Relaxed surfaces of NiSc6N4 (I4/mmm)

Miller indices refer to the conventional cell with roughly a = 3.2 Å, c = 28.4 Å. A slab's termination, or an adsorbate's site, needn't be the most stable one. Unless it was free, the lattice is the bulk crystal's, which may come from another functional.

A (001) slab (4 N, 1 Ni and 6 Sc atoms), relaxed in r2SCAN with the first 4 atoms held:
11
Lattice="3.2005 0 0 0 3.2005 0 0 0 26.9111" pbc="T T F"
N 0 0 12.575
Sc 1.6 1.6 12.753
Sc 0 0 14.924
N 1.6 1.6 14.883
Sc 0 0 7.44
Ni 1.6 1.6 8.892
Sc 0 0 10.393
N 0 0 17.138
Sc 1.6 1.6 17.153
Sc 0 0 19.316
N 1.6 1.6 19.33

A (110) slab (20 N, 5 Ni and 30 Sc atoms), relaxed in r2SCAN:
55
Lattice="4.5262 0 0 -2.2631 14.1756 0 0 0 23.9523" pbc="T T F"
Sc 2.263 1.572 7.275
Sc 0 12.604 7.275
N 2.263 3.675 7.493
Sc 0 3.875 7.543
N 0 5.967 7.507
N 2.263 8.208 7.507
Sc 2.263 10.3 7.543
N 0 10.501 7.493
Ni 0 0 7.598
Sc 2.263 6.005 7.56
Sc 0 8.17 7.56
Ni 2.263 0 9.501
Sc 0 1.472 9.662
N 0 3.673 9.694
Sc 2.263 3.798 9.726
N 2.263 5.952 9.712
N 0 8.223 9.712
Sc 0 10.378 9.726
N 2.263 10.502 9.694
Sc 2.263 12.703 9.662
Sc 0 5.991 9.762
Sc 2.263 8.185 9.762
Ni 0 0 11.976
Sc 2.263 1.453 11.976
N 2.263 3.624 11.976
Sc 0 3.796 11.976
N 0 5.945 11.976
Sc 2.263 5.981 11.976
Sc 0 8.195 11.976
N 2.263 8.23 11.976
Sc 2.263 10.38 11.976
N 0 10.552 11.976
Sc 0 12.723 11.976
Sc 2.263 3.798 14.226
Sc 0 5.991 14.191
N 2.263 5.952 14.24
N 0 8.223 14.24
Sc 2.263 8.185 14.191
Sc 0 10.378 14.226
Sc 0 1.472 14.29
N 0 3.673 14.258
N 2.263 10.502 14.258
Sc 2.263 12.703 14.29
Ni 2.263 0 14.452
Ni 0 0 16.354
Sc 0 3.875 16.409
N 0 5.967 16.445
Sc 2.263 6.005 16.392
Sc 0 8.17 16.392
N 2.263 8.208 16.445
Sc 2.263 10.3 16.409
N 2.263 3.675 16.46
N 0 10.501 16.46
Sc 2.263 1.572 16.678
Sc 0 12.604 16.678

A (112) slab (40 N, 10 Ni and 60 Sc atoms), relaxed in r2SCAN:
110
Lattice="9.0523 0 0 0 14.3551 0 0 0 26.0739" pbc="T T F"
Ni 9.048 0.602 7.681
Sc 2.323 1.53 7.652
Sc 6.724 1.526 7.656
N 2.273 3.557 8.119
N 6.776 3.558 8.119
Sc 9.05 3.714 8.18
Sc 4.526 3.791 8.195
N -0.001 5.829 8.45
Sc 2.251 5.866 8.516
N 4.525 5.857 8.457
Sc 6.8 5.867 8.516
Sc 0 8.009 8.828
Sc 4.525 8.015 8.828
N 2.26 8.067 8.78
N 6.791 8.066 8.78
Sc 2.256 10.125 9.116
Sc 6.795 10.124 9.116
N -0.001 10.355 9.091
N 4.525 10.368 9.09
Sc 4.527 12.479 9.161
Sc 9.049 12.491 9.16
Ni 2.255 14.05 9.699
Ni 6.795 14.049 9.697
Sc 0.001 1.1 9.949
Sc 4.522 1.087 9.896
N -0.001 3.264 10.295
N 4.525 3.254 10.295
Sc 2.267 3.367 10.346
Sc 6.784 3.368 10.345
N 2.263 5.505 10.633
N 6.788 5.506 10.633
Sc 0 5.527 10.683
Sc 4.525 5.538 10.692
Sc 2.262 7.706 11.007
Sc 6.79 7.706 11.006
N 0 7.755 10.961
N 4.526 7.759 10.962
Sc 0 9.893 11.293
Sc 4.526 9.897 11.292
N 2.262 10.027 11.273
N 6.79 10.023 11.272
Sc 2.263 12.191 11.594
Sc 6.788 12.186 11.6
Ni 4.533 13.562 11.675
Ni 9.043 13.573 11.76
Sc 2.28 0.683 12.208
Sc 6.771 0.692 12.191
N 2.263 2.854 12.534
N 6.788 2.862 12.533
Sc -0.001 3.031 12.554
Sc 4.526 3.03 12.551
N 0 5.155 12.873
Sc 2.263 5.188 12.879
N 4.526 5.157 12.874
Sc 6.789 5.189 12.879
Sc 0 7.382 13.195
N 2.263 7.414 13.2
Sc 4.526 7.383 13.195
N 6.789 7.417 13.201
Sc 2.263 9.542 13.523
Sc 6.79 9.54 13.52
N 0.001 9.709 13.54
N 4.526 9.717 13.54
Sc 0.018 11.879 13.883
Sc 4.51 11.888 13.866
Ni 6.799 13.354 14.313
Ni 2.256 13.365 14.399
Sc 0.001 0.386 14.474
Sc 4.527 0.381 14.48
N 4.528 2.545 14.8
N 9.051 2.548 14.802
Sc 2.263 2.675 14.781
Sc 6.789 2.678 14.78
N 2.264 4.812 15.112
N 6.789 4.817 15.113
Sc -0.001 4.866 15.068
Sc 4.527 4.865 15.067
Sc 2.264 7.033 15.382
Sc 6.79 7.044 15.39
N 0.001 7.065 15.441
N 4.526 7.067 15.441
Sc 0.005 9.203 15.729
Sc 4.523 9.205 15.728
N 2.264 9.318 15.779
N 6.79 9.307 15.779
Sc 6.788 11.471 16.125
Sc 2.267 11.485 16.178
Ni 4.535 12.877 16.375
Ni 9.047 12.877 16.377
Sc 2.263 0.092 16.913
Sc 6.792 0.08 16.914
N 2.264 2.203 16.984
N 6.79 2.217 16.983
Sc 4.533 2.446 16.957
Sc 9.047 2.447 16.958
Sc 2.264 4.556 17.246
Sc 6.789 4.562 17.246
N 4.529 4.505 17.294
N 9.05 4.505 17.294
N 2.264 6.714 17.617
Sc 4.538 6.705 17.558
N 6.79 6.742 17.624
Sc 9.042 6.704 17.558
Sc 2.263 8.781 17.879
Sc 6.791 8.857 17.894
N 0.013 9.014 17.955
N 4.516 9.014 17.955
Sc 0.066 11.046 18.418
Sc 4.467 11.041 18.422
Ni 6.794 11.969 18.393

A (114) slab (20 N, 5 Ni and 30 Sc atoms), relaxed in r2SCAN:
55
Lattice="4.5262 0 0 2.2631 14.8807 0 0 0 26.9346" pbc="T T F"
Sc 2.263 0.253 7.407
N 2.263 2.11 8.165
Sc 4.526 2.277 8.311
Sc 2.263 4.294 8.95
N 4.526 4.278 8.884
Ni 4.526 13.359 9.343
N 2.263 6.416 9.539
Sc 4.526 6.359 9.578
Sc 2.263 14.176 9.565
Sc 2.263 8.398 10.183
N 4.526 8.631 10.189
N 4.526 1.404 10.281
Sc 2.263 1.492 10.359
Sc 4.526 10.727 10.532
N 2.263 3.59 10.974
Sc 4.526 3.611 11.036
Ni 2.263 12.14 11.354
N 4.526 5.77 11.643
Sc 2.263 5.713 11.682
Sc 4.526 13.498 11.807
Sc 4.526 7.825 12.295
N 2.263 7.964 12.298
N 2.263 0.711 12.459
Sc 4.526 0.847 12.489
Sc 2.263 10.065 12.931
Sc 2.263 2.935 13.139
N 4.526 2.905 13.131
Ni 4.526 11.439 13.467
N 2.263 5.092 13.804
Sc 4.526 5.062 13.796
Sc 2.263 12.813 14.004
Sc 2.263 7.15 14.445
N 4.526 7.286 14.476
N 4.526 0.033 14.637
Sc 2.263 0.172 14.639
Sc 4.526 9.38 15.128
N 2.263 2.228 15.291
Sc 4.526 2.284 15.253
Ni 2.263 10.738 15.581
Sc 2.263 4.386 15.898
N 4.526 4.407 15.961
Sc 4.526 12.151 16.402
Sc 4.526 6.505 16.575
N 2.263 6.593 16.653
N 4.526 14.247 16.745
Sc 2.263 14.48 16.751
Sc 2.263 1.639 17.357
N 4.526 1.581 17.395
Sc 2.263 8.701 17.37
Ni 4.526 9.519 17.591
Sc 4.526 3.704 17.985
N 2.263 3.719 18.051
Sc 2.263 5.72 18.624
N 4.526 5.887 18.77
Sc 4.526 7.744 19.527
